Relaxed structures: Zn0.375Cd0.625Se/Zn0.6875Cd0.3125Se0.625Te0.375 on InP(001)

Each layer is strained to the substrate's lattice, and an alloy is one quasirandom cell.

Bulk Zn0.6875Cd0.3125Se0.625Te0.375, strained in its (001) plane (5 Cd, 10 Se, 6 Te and 11 Zn atoms), relaxed in r2SCAN+rVV10:
32
Lattice="8.3226 0 0 0 8.3226 0 0 0 12.0734" pbc="T T T"
Zn 4.218 0.019 0.62
Zn 4.199 4.151 0.62
Zn 8.276 0.104 0.707
Zn 8.243 4.059 0.711
Se 6.196 4.221 2.05
Se 6.213 8.254 2.06
Te 2.128 0.049 2.202
Te 2.095 4.119 2.174
Zn 6.21 6.225 3.49
Cd 6.12 2.084 3.615
Zn 2.101 6.229 3.697
Zn 2.206 2.105 3.804
Te 8.266 6.241 5.134
Te 0.058 2.074 5.223
Te 4.205 6.148 5.23
Se 4.094 2.192 5.313
Cd 4.121 0.081 6.859
Zn 4.13 4.074 6.876
Cd 0.04 4.179 7.009
Cd 0.05 8.297 7.01
Se 6.1 4.004 8.35
Se 6.203 0.15 8.461
Se 2.233 4.141 8.491
Se 2.138 0.02 8.607
Cd 6.128 6.21 9.765
Zn 6.216 2.107 9.914
Zn 2.217 6.216 9.858
Zn 2.107 2.107 9.96
Se 4.189 2.089 11.326
Se 8.293 2.097 11.293
Te 0.075 6.23 11.341
Se 4.092 6.242 11.401

A superlattice of the two layers (21 Cd, 37 Se, 11 Te and 27 Zn atoms), relaxed in r2SCAN:
96
Lattice="8.3226 0 0 0 8.3226 0 0 0 36.1363" pbc="T T T"
Zn 8.297 0.035 0.827
Cd 4.154 0.066 0.794
Cd 4.157 4.091 0.79
Cd 8.301 4.172 0.872
Se 1.958 0.11 2.279
Se 6.336 0.125 2.293
Se 6.204 4.044 2.446
Se 2.093 4.055 2.429
Zn 2.033 2.04 3.821
Zn 6.272 2.039 3.844
Cd 2.04 6.292 3.81
Cd 6.262 6.294 3.804
Se 4.148 1.942 5.137
Se 8.318 2.074 5.26
Se 4.153 6.339 5.343
Se 8.31 6.238 5.435
Zn 4.148 0.033 6.687
Zn 8.307 0.033 6.683
Cd 4.156 4.083 6.699
Zn 8.311 4.119 6.69
Se 2.065 0.013 8.013
Se 6.232 0.014 8.02
Se 1.95 4.159 8.146
Se 6.358 4.158 8.156
Cd 2.029 2.037 9.681
Cd 6.295 2.035 9.695
Cd 2.029 6.297 9.695
Cd 6.292 6.299 9.709
Se 4.157 2.078 11.199
Se 0.008 1.95 11.348
Se 4.155 6.243 11.257
Se 0.008 6.376 11.41
Cd 4.154 0.03 12.836
Cd 0.02 4.133 12.81
Cd 4.153 4.128 12.829
Zn 0.023 0.039 12.869
Se 1.985 0.117 14.347
Se 6.352 0.114 14.299
Se 2.08 4.041 14.445
Se 6.255 4.048 14.4
Zn 6.273 2.051 15.807
Cd 2.047 6.269 15.837
Cd 6.303 6.274 15.789
Zn 2.063 2.052 15.876
Se 4.204 2.052 17.187
Se 8.292 2.055 17.257
Se 4.194 6.253 17.336
Se 8.315 6.253 17.457
Zn 4.251 0.021 18.621
Zn 4.244 4.129 18.573
Zn 8.269 0.045 18.729
Zn 8.247 4.103 18.665
Se 6.215 4.212 20.034
Te 2.117 4.121 20.106
Se 6.217 8.255 20.086
Te 2.143 0.035 20.174
Zn 6.209 6.214 21.481
Cd 6.148 2.093 21.617
Zn 2.213 2.11 21.749
Zn 2.111 6.213 21.653
Te 8.28 6.237 23.1
Te 0.09 2.075 23.205
Te 4.202 6.135 23.205
Se 4.094 2.195 23.273
Cd 4.122 0.08 24.814
Zn 4.132 4.068 24.848
Cd 0.045 4.184 24.98
Cd 0.053 8.29 24.981
Se 6.1 4.004 26.313
Se 6.198 0.149 26.424
Se 2.24 4.139 26.453
Se 2.147 0.021 26.57
Cd 6.111 6.208 27.731
Zn 2.223 6.213 27.807
Zn 2.118 2.11 27.915
Zn 6.206 2.109 27.873
Se 8.295 2.112 29.226
Se 4.187 2.105 29.309
Te 0.077 6.219 29.271
Se 4.081 6.233 29.374
Zn 4.201 0.015 30.657
Zn 8.268 0.105 30.668
Zn 8.253 4.065 30.728
Zn 4.193 4.162 30.709
Se 6.232 8.254 32.042
Se 6.226 4.249 32.098
Te 2.081 0.048 32.193
Te 2.065 4.122 32.25
Zn 6.269 6.272 33.525
Cd 6.155 2.071 33.598
Zn 2.038 6.266 33.73
Zn 2.159 2.062 33.833
Se 4.111 2.078 35.241
Te 4.208 6.241 35.158
Te 0.027 2.017 35.302
Te 8.261 6.341 35.272
